Relaxed structures from a DFT study of MeOH adsorbed on α-cristobalite SiO2(101) with 2.4 OSiMe3 and 2.4 OH per nm²

They can include metastable forms and reference structures, such as a clean host or a free molecule. Learned potentials proposed many of the starting structures, and made any amorphous part.

A slab (C13H52O65Si36), relaxed in r2SCAN+rVV10 with the first 40 atoms held:
166
Lattice="12.8567 0 0 -2.0524 12.6918 0 0 0 29" pbc="T T F"
H 7.08 2.814 5
H 3.353 5.987 5
H -0.375 9.16 5
H 8.755 12.333 5
H 1.73 0.184 5.474
H 10.859 3.357 5.474
H 7.132 6.53 5.474
H 3.405 9.703 5.474
O 5.86 1.102 6.332
O 2.133 4.275 6.332
O 11.262 7.448 6.332
O 7.535 10.621 6.332
Si 6.589 2.542 6.355
Si 2.862 5.715 6.355
Si -0.866 8.888 6.355
Si 8.264 12.061 6.355
Si 2.254 0.294 6.843
O 9.267 0.518 6.773
Si 11.383 3.467 6.843
O 5.539 3.691 6.773
Si 7.656 6.64 6.843
O 1.812 6.864 6.773
Si 3.929 9.813 6.843
O 10.941 10.037 6.773
O 0 2.816 6.898
O 9.129 5.989 6.898
O 5.402 9.162 6.898
O 1.675 12.335 6.898
Si 5.232 0.017 7.345
O 2.383 1.84 7.29
Si 1.505 3.19 7.345
O 11.512 5.013 7.29
Si 10.634 6.363 7.345
O 7.785 8.186 7.29
Si 6.907 9.536 7.345
O 4.058 11.358 7.29
O 7.806 2.577 7.414
O 4.078 5.75 7.414
O 0.351 8.923 7.414
O 9.48 12.096 7.414
Si 9.105 1.723 7.835
Si 5.376 4.892 7.846
Si 1.648 8.068 7.838
O 10.411 2.672 7.866
O 6.682 5.845 7.866
O 2.956 9.015 7.865
Si 10.779 11.233 7.851
O -0.777 12.193 7.867
O 5.253 0.616 8.846
O 1.526 3.821 8.84
O 10.673 7.005 8.827
O 6.937 10.159 8.843
O 8.899 1.125 9.314
O 5.18 4.299 9.334
O 1.425 7.468 9.314
O 10.595 10.618 9.334
O 9.567 5.106 10.223
Si 4.8 0.217 10.347
O 0.455 1.931 10.275
Si 1.105 3.412 10.344
Si 10.226 6.58 10.317
O 5.821 8.269 10.252
Si 6.476 9.744 10.335
O 2.066 11.447 10.317
O 11.085 0.596 10.722
O 3.618 6.903 10.677
Si 9.587 1.192 10.768
O 7.357 3.768 10.754
Si 5.854 4.352 10.802
Si 2.133 7.531 10.761
O -0.123 10.064 10.841
Si -1.617 10.663 10.819
O 3.722 1.293 10.879
O 9.125 7.617 10.882
O 5.38 10.782 10.909
O -0.003 4.421 10.953
O 6.085 0.281 11.323
Si 12.572 0.894 11.266
O 9.687 2.707 11.324
O 2.376 3.472 11.333
Si 8.856 4.091 11.267
O 11.498 6.623 11.305
Si 5.084 7.243 11.264
O 2.245 9.041 11.32
O -1.53 12.196 11.339
O 5.937 5.873 11.36
O 7.727 9.78 11.352
Si 1.377 10.414 11.369
O 8.698 0.29 11.751
O 4.967 3.457 11.802
O 1.25 6.635 11.763
O 10.305 9.803 11.818
Si 5.289 12.103 11.843
Si 3.615 2.57 11.86
Si -0.106 5.763 11.856
Si 8.969 8.889 11.873
O 12.6 1.448 12.804
O 8.903 4.696 12.77
O 5.024 7.841 12.772
H 8.425 5.511 12.946
H 4.598 8.694 12.904
O 1.433 10.959 12.874
H 12.3 2.343 12.989
H 0.742 11.52 13.299
O 3.355 2.088 13.368
O -0.312 5.4 13.41
O 8.71 8.368 13.366
H -0.056 8.508 13.443
O 5.125 11.706 13.391
H 7.652 2.145 13.618
H 1.271 0.417 13.655
H 5.962 1.757 13.945
H 11.115 8.179 13.851
H 10.861 11.052 14.059
H 3.866 5.049 14.153
C -0.72 8.126 14.223
O -0.404 12.407 14.204
H 9.861 0.343 14.282
H 6.352 9.885 14.318
C 6.973 1.704 14.353
H 6.838 6.062 14.352
H 0.92 3.661 14.471
H 2.217 6.891 14.51
H 5.252 4.083 14.655
Si -0.195 6.418 14.734
Si 5.418 12.643 14.744
C -1.494 11.694 14.79
Si 3.206 2.755 14.886
C 4.214 4.324 14.893
Si 8.052 8.148 14.871
H 8.422 5.653 15.054
C 7.591 6.358 15.09
H -0.633 8.808 15.072
C 6.51 9.158 15.114
C 7.245 12.648 15.135
H 0.876 2.067 15.247
H 7.015 2.336 15.245
C 1.395 3.028 15.221
H 5.63 8.513 15.151
H 10.633 12.385 15.221
C 1.563 6.568 15.323
H 7.639 11.662 15.381
H -1.08 11.074 15.583
H 1.967 5.649 15.74
H 10.538 5.607 15.705
H 3.355 11.824 15.79
H 4.199 4.815 15.869
H 3.392 0.582 16.012
H 9.493 0.616 15.986
C 11.576 5.656 16.038
H 9.603 9.718 15.985
H 7.115 6.248 16.07
H 1.607 7.337 16.101
H 10.205 8.065 16.138
C 9.306 8.678 16.143
H 6.572 9.701 16.059
C 4.398 11.89 16.103
H 4.918 1.468 16.155
C 3.835 1.568 16.165
H 1.256 3.499 16.198
H 11.902 4.635 16.247
H 4.74 10.881 16.331
H 11.608 6.218 16.974
H 4.439 12.479 17.022
H 8.857 8.611 17.138
H 3.541 1.919 17.159

A slab (C13H52O65Si36), relaxed in r2SCAN+rVV10 with the first 40 atoms held:
166
Lattice="12.8567 0 0 -2.0524 12.6918 0 0 0 29" pbc="T T F"
H 7.08 2.814 5
H 3.353 5.987 5
H -0.375 9.16 5
H 8.755 12.333 5
H 1.73 0.184 5.474
H 10.859 3.357 5.474
H 7.132 6.53 5.474
H 3.405 9.703 5.474
O 5.86 1.102 6.332
O 2.133 4.275 6.332
O 11.262 7.448 6.332
O 7.535 10.621 6.332
Si 6.589 2.542 6.355
Si 2.862 5.715 6.355
Si -0.866 8.888 6.355
Si 8.264 12.061 6.355
Si 2.254 0.294 6.843
O 9.267 0.518 6.773
Si 11.383 3.467 6.843
O 5.539 3.691 6.773
Si 7.656 6.64 6.843
O 1.812 6.864 6.773
Si 3.929 9.813 6.843
O 10.941 10.037 6.773
O 0 2.816 6.898
O 9.129 5.989 6.898
O 5.402 9.162 6.898
O 1.675 12.335 6.898
Si 5.232 0.017 7.345
O 2.383 1.84 7.29
Si 1.505 3.19 7.345
O 11.512 5.013 7.29
Si 10.634 6.363 7.345
O 7.785 8.186 7.29
Si 6.907 9.536 7.345
O 4.058 11.358 7.29
O 7.806 2.577 7.414
O 4.078 5.75 7.414
O 0.351 8.923 7.414
O 9.48 12.096 7.414
Si 9.104 1.725 7.831
Si 5.376 4.891 7.848
Si 1.649 8.065 7.839
O 10.412 2.671 7.866
O 6.681 5.844 7.865
O 2.953 9.019 7.867
Si 10.777 11.236 7.852
O -0.773 12.188 7.866
O 5.292 0.64 8.833
O 1.548 3.808 8.843
O 10.685 6.993 8.832
O 6.903 10.137 8.858
O 8.876 1.134 9.306
O 5.176 4.287 9.331
O 1.434 7.449 9.311
O 10.578 10.649 9.345
O 9.512 5.115 10.209
O 2.04 11.473 10.231
Si 4.8 0.236 10.312
O 0.429 1.92 10.254
Si 1.084 3.396 10.334
Si 10.199 6.578 10.313
O 5.791 8.27 10.309
Si 6.453 9.741 10.367
O 11.059 0.581 10.686
Si 9.575 1.202 10.753
O 3.705 1.303 10.82
O 7.33 3.737 10.784
Si 5.835 4.349 10.806
O 3.592 6.898 10.758
Si 2.106 7.515 10.776
O 9.11 7.642 10.843
O -0.149 10.112 10.825
Si -1.652 10.703 10.836
O -0.022 4.437 10.884
O 5.374 10.794 10.963
Si 12.526 0.918 11.277
O 9.69 2.721 11.307
Si 8.834 4.092 11.265
O 5.938 5.87 11.344
O 11.446 6.595 11.336
Si 5.068 7.241 11.335
O 2.198 9.051 11.284
Si 1.368 10.43 11.264
O 6.03 0.256 11.351
O 2.327 3.447 11.364
O 7.72 9.787 11.369
O -1.564 12.224 11.389
O 8.66 0.329 11.738
Si 3.588 2.553 11.839
O 4.921 3.466 11.801
Si -0.139 5.736 11.843
O 1.192 6.65 11.774
O 10.3 9.807 11.823
Si 8.967 8.89 11.866
Si 5.271 12.125 11.875
O 12.462 1.55 12.768
O 8.892 4.705 12.767
O 5.053 7.816 12.832
O 1.487 10.989 12.799
H 12.099 2.435 12.876
H 8.375 5.496 12.948
H 1.252 11.903 12.99
H 4.266 8.26 13.235
O 3.367 1.964 13.32
O 8.746 8.327 13.35
H 7.511 2.332 13.375
O -0.324 5.27 13.371
O 5.129 11.853 13.46
H 0.042 8.289 13.7
H 2.552 9.659 13.68
H 11.15 8.082 13.864
H 5.946 1.851 14.016
H 6.581 6.276 14.126
O 2.973 8.88 14.077
H 8 12.245 14.066
C 7.011 1.901 14.245
H 6.05 9.585 14.234
H 9.917 1.288 14.271
H 3.618 4.903 14.28
C -0.751 7.926 14.362
H 0.811 3.357 14.52
Si 7.714 0.222 14.645
C 9.585 0.329 14.675
H 5.074 4.037 14.768
Si -0.399 6.148 14.789
Si 8.018 8.173 14.83
Si 3.127 2.538 14.866
H 0.837 1.668 15.017
C 4.013 4.172 14.991
H 7.989 5.674 15.044
C 7.255 6.478 14.963
H 2.016 6.55 15.005
H 7.156 2.599 15.075
C 6.744 9.492 15.067
C 1.301 2.642 15.183
H 7.234 10.453 15.219
H 10.204 5.268 15.294
H -0.733 8.551 15.258
C 3.156 9.132 15.466
H 3.794 10.001 15.63
H 9.979 0.242 15.691
C 1.243 6.144 15.661
H 3.57 0.276 15.771
C 11.17 5.267 15.803
H 11.475 4.223 15.921
H 6.642 6.436 15.869
H 3.636 8.252 15.894
C 3.851 1.296 16.047
H 3.929 4.607 15.99
H 1.556 5.159 16.001
H 2.192 9.28 15.963
H 6.167 9.27 15.969
H 4.938 1.35 16.081
H 9.786 9.385 16.058
H 1.104 2.94 16.217
H 10.051 7.644 16.191
C 9.288 8.418 16.17
H 3.961 12.125 16.294
C 5.032 12.325 16.298
H 1.178 6.797 16.537
H 5.548 11.425 16.633
H 11.043 5.691 16.8
H 7.268 0.414 17.041
H 3.478 1.475 17.059
H 8.782 8.417 17.14

A slab (C12H48O64Si36), relaxed in r2SCAN+rVV10 with the first 40 atoms held:
160
Lattice="12.8567 0 0 -2.0524 12.6918 0 0 0 29" pbc="T T F"
H 7.08 2.814 5
H 3.353 5.987 5
H -0.375 9.16 5
H 8.755 12.333 5
H 1.73 0.184 5.474
H 10.859 3.357 5.474
H 7.132 6.53 5.474
H 3.405 9.703 5.474
O 5.86 1.102 6.332
O 2.133 4.275 6.332
O 11.262 7.448 6.332
O 7.535 10.621 6.332
Si 6.589 2.542 6.355
Si 2.862 5.715 6.355
Si -0.866 8.888 6.355
Si 8.264 12.061 6.355
Si 2.254 0.294 6.843
O 9.267 0.518 6.773
Si 11.383 3.467 6.843
O 5.539 3.691 6.773
Si 7.656 6.64 6.843
O 1.812 6.864 6.773
Si 3.929 9.813 6.843
O 10.941 10.037 6.773
O 0 2.816 6.898
O 9.129 5.989 6.898
O 5.402 9.162 6.898
O 1.675 12.335 6.898
Si 5.232 0.017 7.345
O 2.383 1.84 7.29
Si 1.505 3.19 7.345
O 11.512 5.013 7.29
Si 10.634 6.363 7.345
O 7.785 8.186 7.29
Si 6.907 9.536 7.345
O 4.058 11.358 7.29
O 7.806 2.577 7.414
O 4.078 5.75 7.414
O 0.351 8.923 7.414
O 9.48 12.096 7.414
Si 9.104 1.722 7.835
Si 5.377 4.891 7.847
Si 1.649 8.069 7.839
O 10.41 2.671 7.866
O 6.681 5.845 7.866
O 2.957 9.016 7.865
Si 10.778 11.235 7.854
O -0.774 12.19 7.865
O 5.281 0.634 8.836
O 10.677 7 8.828
O 6.936 10.15 8.847
O 1.521 3.801 8.851
O 8.88 1.122 9.309
O 5.18 4.294 9.333
O 1.431 7.484 9.323
O 10.587 10.639 9.344
O 9.609 5.066 10.215
O 2.121 11.405 10.236
Si 4.839 0.184 10.321
O 0.489 1.885 10.3
Si 10.249 6.549 10.316
O 5.877 8.223 10.26
Si 6.509 9.709 10.341
Si 1.123 3.369 10.358
O 11.095 0.575 10.65
O 7.375 3.765 10.73
O 3.634 6.934 10.671
Si 9.598 1.161 10.75
Si 5.863 4.322 10.798
Si 2.137 7.524 10.772
O -0.11 10.096 10.786
Si -1.619 10.667 10.827
O 3.732 1.214 10.884
O 9.138 7.563 10.898
O 5.4 10.72 10.943
O 0.022 4.376 10.987
O 6.112 0.231 11.31
Si 12.549 0.88 11.292
O 9.686 2.671 11.33
O 2.416 3.428 11.324
Si 8.874 4.065 11.257
O 11.534 6.596 11.287
Si 5.104 7.224 11.274
O 7.773 9.755 11.34
Si 1.39 10.421 11.301
O 5.913 5.831 11.388
O 2.209 9.028 11.373
O -1.554 12.179 11.405
O 8.727 0.241 11.736
Si 3.64 2.509 11.847
O 5 3.38 11.78
O 1.28 6.592 11.76
O 10.347 9.745 11.808
Si 5.317 12.062 11.848
Si -0.084 5.734 11.865
Si 9.001 8.851 11.875
O 12.446 1.484 12.794
O 8.912 4.675 12.758
O 5.048 7.83 12.778
O 1.428 11.058 12.793
H 12.066 2.36 12.907
H 8.459 5.507 12.923
H 4.667 8.704 12.904
H 1.077 11.945 12.922
O 3.394 1.994 13.35
O -0.306 5.404 13.423
O 8.731 8.334 13.365
H 0.013 8.49 13.442
O 5.141 11.693 13.402
H 7.657 2.137 13.626
H 11.178 8.204 13.849
H 5.97 1.734 13.952
H 3.867 4.968 14.146
C -0.661 8.137 14.228
H 9.888 0.352 14.283
H 6.404 9.88 14.326
C 6.981 1.689 14.36
H 0.929 3.619 14.397
H 6.855 6.054 14.387
H 2.257 6.816 14.541
H 5.245 4.003 14.671
Si -0.175 6.418 14.748
Si 5.447 12.634 14.752
Si 3.186 2.679 14.856
C 4.202 4.241 14.891
Si 8.09 8.132 14.88
H 0.847 1.981 15.045
C 1.368 2.938 15.126
H 8.448 5.634 15.056
C 7.623 6.344 15.111
H -0.565 8.836 15.063
C 6.551 9.148 15.12
C 7.271 12.653 15.133
H 5.667 8.51 15.151
H 7.018 2.32 15.253
C 1.584 6.511 15.346
H 7.674 11.671 15.381
H 10.546 5.631 15.721
H 1.948 5.57 15.755
H 3.4 11.782 15.822
H 4.167 4.731 15.867
H 9.673 9.706 15.937
H 3.337 0.488 15.993
H 9.514 0.623 15.983
C 11.586 5.665 16.048
H 4.866 1.361 16.134
C 3.784 1.475 16.138
H 1.181 3.34 16.125
H 7.167 6.235 16.101
H 1.651 7.267 16.133
H 10.246 8.05 16.138
C 9.357 8.677 16.13
H 6.613 9.688 16.066
C 4.444 11.878 16.123
H 11.903 4.639 16.245
H 4.809 10.88 16.366
H 11.63 6.217 16.99
H 4.48 12.481 17.033
H 3.488 1.823 17.132
H 8.915 8.647 17.13
